Relaxed structures: P63/mmc Zr(0001) on Fm-3m Na2S(110)

16 cells of Zr(0001) on 5 of Na2S(110), with [11-20] along [001]; the film is strained by +2.1% and +0.1% in the plane and −0.7% along its normal. The learned potential PET-MAD placed the film on the substrate, for up to three pairs of terminations. DFT then relaxed up to 6 Å on each side of the interface, with the rest of the substrate held and the rest of the film rigid, and the same atoms of each slab alone.

The interface (Na80S40Zr80), relaxed in r2SCAN+rVV10:
200
Lattice="0 6.4759 0 -22.8956 0 0 0 0 43.2" pbc="T T F"
Na -22.892 1.747 7.199
Na -18.313 1.747 7.199
Na -13.734 1.747 7.199
Na -9.155 1.747 7.199
Na -4.576 1.747 7.199
S -20.601 3.237 7.227
S -16.022 3.237 7.227
S -11.443 3.237 7.227
S -6.864 3.237 7.227
S -2.285 3.237 7.227
Na -22.892 4.723 7.205
Na -18.312 4.723 7.205
Na -13.733 4.723 7.205
Na -9.154 4.723 7.205
Na -4.575 4.723 7.205
S -18.317 0.001 9.38
S -13.738 0.001 9.38
S -9.159 0.001 9.38
S -4.579 0.001 9.38
S 0 0.001 9.38
Na -20.606 1.627 9.46
Na -16.027 1.627 9.46
Na -11.447 1.627 9.46
Na -6.868 1.627 9.46
Na -2.289 1.627 9.46
Na -20.606 4.849 9.457
Na -16.027 4.849 9.457
Na -11.448 4.849 9.457
Na -6.869 4.849 9.457
Na -2.29 4.849 9.457
Na -18.317 1.619 11.728
Na -13.737 1.619 11.728
Na -9.158 1.619 11.728
Na -4.579 1.619 11.728
Na 0 1.619 11.728
S -20.606 3.238 11.728
S -16.027 3.238 11.728
S -11.448 3.238 11.728
S -6.869 3.238 11.728
S -2.29 3.238 11.728
Na -18.317 4.857 11.728
Na -13.737 4.857 11.728
Na -9.158 4.857 11.728
Na -4.579 4.857 11.728
Na 0 4.857 11.728
S -18.317 0 14.018
S -13.737 0 14.018
S -9.158 0 14.018
S -4.579 0 14.018
S 0 0 14.018
Na -20.606 1.619 14.018
Na -16.027 1.619 14.018
Na -11.448 1.619 14.018
Na -6.869 1.619 14.018
Na -2.29 1.619 14.018
Na -20.606 4.857 14.018
Na -16.027 4.857 14.018
Na -11.448 4.857 14.018
Na -6.869 4.857 14.018
Na -2.29 4.857 14.018
Na -18.317 1.619 16.307
Na -13.737 1.619 16.307
Na -9.158 1.619 16.307
Na -4.579 1.619 16.307
Na 0 1.619 16.307
S -20.606 3.238 16.307
S -16.027 3.238 16.307
S -11.448 3.238 16.307
S -6.869 3.238 16.307
S -2.29 3.238 16.307
Na -18.317 4.857 16.307
Na -13.737 4.857 16.307
Na -9.158 4.857 16.307
Na -4.579 4.857 16.307
Na 0 4.857 16.307
S -18.317 0 18.597
S -13.737 0 18.597
S -9.158 0 18.597
S -4.579 0 18.597
S 0 0 18.597
Na -20.606 1.619 18.597
Na -16.027 1.619 18.597
Na -11.448 1.619 18.597
Na -6.869 1.619 18.597
Na -2.29 1.619 18.597
Na -20.606 4.857 18.597
Na -16.027 4.857 18.597
Na -11.448 4.857 18.597
Na -6.869 4.857 18.597
Na -2.29 4.857 18.597
Na -4.553 1.82 20.632
Na -9.078 1.604 20.832
S -11.424 3.238 20.811
S -6.857 3.181 20.799
S -2.283 3.311 20.819
Na -13.706 4.762 20.816
Na -9.117 4.816 20.761
Na -0.021 4.847 20.82
S -16.013 3.247 20.882
S -20.65 3.308 20.865
Na -18.331 4.829 20.946
Na -13.672 1.612 21.027
Na -0.044 1.646 20.966
Na -18.389 1.649 21.055
Na -4.691 4.866 21.131
S -9.044 6.401 22.99
Na -11.075 1.799 23.13
Na -2.495 1.793 23.118
Na -11.301 4.83 23.108
Na -6.472 0.992 23.198
Na -2.181 4.823 23.165
Na -15.935 4.916 23.229
Na -20.785 4.962 23.237
Na -16.004 1.876 23.269
Na -20.839 2.11 23.282
Na -7.445 4.045 23.288
S -18.836 0.321 23.835
S -0.066 0.27 23.76
S -13.318 0.299 23.977
S -4.831 5.214 24.09
Zr -9.265 0.311 25.567
Zr -20.915 0.368 25.818
Zr -3.816 0.446 25.911
Zr -18.085 2.002 25.895
Zr -0.81 2.006 25.882
Zr -3.696 3.558 25.886
Zr -0.669 5.149 25.911
Zr -18.052 5.177 25.871
Zr -15.186 0.324 25.967
Zr -12.386 2.062 25.983
Zr -12.393 5.135 26.003
Zr -9.579 3.549 26.103
Zr -6.63 5.268 26.063
Zr -6.644 2.016 26.216
Zr -15.271 3.562 26.169
Zr -20.915 3.54 26.285
Zr -11.254 0.346 28.29
Zr -22.717 0.374 28.342
Zr -2.706 5.257 28.321
Zr -17.033 0.352 28.377
Zr -2.746 1.972 28.4
Zr -8.484 5.234 28.436
Zr -19.896 5.284 28.447
Zr -5.534 0.342 28.495
Zr -19.88 1.88 28.484
Zr -14.203 1.901 28.462
Zr -8.53 1.92 28.467
Zr -22.874 3.589 28.517
Zr -17.184 3.592 28.455
Zr -11.412 3.593 28.517
Zr -5.55 3.649 28.457
Zr -14.213 5.25 28.469
Zr -20.928 0.351 31.009
Zr -15.204 0.351 31.009
Zr -9.48 0.351 31.009
Zr -3.756 0.351 31.009
Zr -18.066 1.97 31.009
Zr -12.342 1.97 31.009
Zr -6.618 1.97 31.009
Zr -0.894 1.97 31.009
Zr -20.928 3.589 31.009
Zr -15.204 3.589 31.009
Zr -9.48 3.589 31.009
Zr -3.756 3.589 31.009
Zr -18.066 5.208 31.009
Zr -12.342 5.208 31.009
Zr -6.618 5.208 31.009
Zr -0.894 5.208 31.009
Zr -22.794 0.351 33.602
Zr -17.07 0.351 33.602
Zr -11.347 0.351 33.602
Zr -5.623 0.351 33.602
Zr -19.932 1.97 33.602
Zr -14.208 1.97 33.602
Zr -8.485 1.97 33.602
Zr -2.761 1.97 33.602
Zr -22.794 3.589 33.602
Zr -17.07 3.589 33.602
Zr -11.347 3.589 33.602
Zr -5.623 3.589 33.602
Zr -19.932 5.208 33.602
Zr -14.208 5.208 33.602
Zr -8.485 5.208 33.602
Zr -2.761 5.208 33.602
Zr -20.922 0.351 36.015
Zr -15.199 0.351 36.015
Zr -9.475 0.351 36.015
Zr -3.751 0.351 36.015
Zr -18.061 1.97 36.015
Zr -12.337 1.97 36.015
Zr -6.613 1.97 36.015
Zr -0.889 1.97 36.015
Zr -20.922 3.589 36.015
Zr -15.199 3.589 36.015
Zr -9.475 3.589 36.015
Zr -3.751 3.589 36.015
Zr -18.061 5.208 36.015
Zr -12.337 5.208 36.015
Zr -6.613 5.208 36.015
Zr -0.889 5.208 36.015

The strained slab of P63/mmc Zr(0001) alone (Zr80), relaxed in r2SCAN+rVV10:
80
Lattice="0 6.4759 0 -22.8956 0 0 0 0 23.04" pbc="T T F"
Zr -20.922 0.393 6.525
Zr -15.198 0.393 6.525
Zr -9.475 0.393 6.525
Zr -3.751 0.393 6.525
Zr -18.061 2.012 6.525
Zr -12.337 2.012 6.525
Zr -6.613 2.012 6.525
Zr -0.889 2.012 6.525
Zr -20.922 3.631 6.525
Zr -15.198 3.631 6.525
Zr -9.475 3.631 6.525
Zr -3.751 3.631 6.525
Zr -18.061 5.25 6.525
Zr -12.337 5.25 6.525
Zr -6.613 5.25 6.525
Zr -0.889 5.25 6.525
Zr -22.782 0.394 8.912
Zr -17.058 0.394 8.912
Zr -11.335 0.394 8.912
Zr -5.611 0.394 8.912
Zr -19.921 2.013 8.912
Zr -14.197 2.013 8.912
Zr -8.473 2.013 8.912
Zr -2.749 2.013 8.912
Zr -22.782 3.631 8.912
Zr -17.058 3.631 8.912
Zr -11.335 3.631 8.912
Zr -5.611 3.631 8.912
Zr -19.921 5.25 8.912
Zr -14.197 5.25 8.912
Zr -8.473 5.25 8.912
Zr -2.749 5.25 8.912
Zr -20.92 0.392 11.516
Zr -15.196 0.392 11.516
Zr -9.472 0.392 11.516
Zr -3.748 0.392 11.516
Zr -18.058 2.011 11.516
Zr -12.334 2.011 11.516
Zr -6.61 2.011 11.516
Zr -0.886 2.011 11.516
Zr -20.92 3.63 11.516
Zr -15.196 3.63 11.516
Zr -9.472 3.63 11.516
Zr -3.748 3.63 11.516
Zr -18.058 5.249 11.516
Zr -12.334 5.249 11.516
Zr -6.61 5.249 11.516
Zr -0.886 5.249 11.516
Zr -22.787 0.392 14.11
Zr -17.063 0.392 14.11
Zr -11.339 0.392 14.11
Zr -5.615 0.392 14.11
Zr -19.924 2.011 14.11
Zr -14.201 2.011 14.11
Zr -8.477 2.011 14.11
Zr -2.753 2.011 14.11
Zr -22.787 3.63 14.11
Zr -17.063 3.63 14.11
Zr -11.339 3.63 14.11
Zr -5.615 3.63 14.11
Zr -19.924 5.249 14.11
Zr -14.201 5.249 14.11
Zr -8.477 5.249 14.11
Zr -2.753 5.249 14.11
Zr -20.915 0.392 16.523
Zr -15.191 0.392 16.523
Zr -9.467 0.392 16.523
Zr -3.743 0.392 16.523
Zr -18.053 2.011 16.523
Zr -12.329 2.011 16.523
Zr -6.605 2.011 16.523
Zr -0.881 2.011 16.523
Zr -20.915 3.63 16.523
Zr -15.191 3.63 16.523
Zr -9.467 3.63 16.523
Zr -3.743 3.63 16.523
Zr -18.053 5.249 16.523
Zr -12.329 5.249 16.523
Zr -6.605 5.249 16.523
Zr -0.881 5.249 16.523
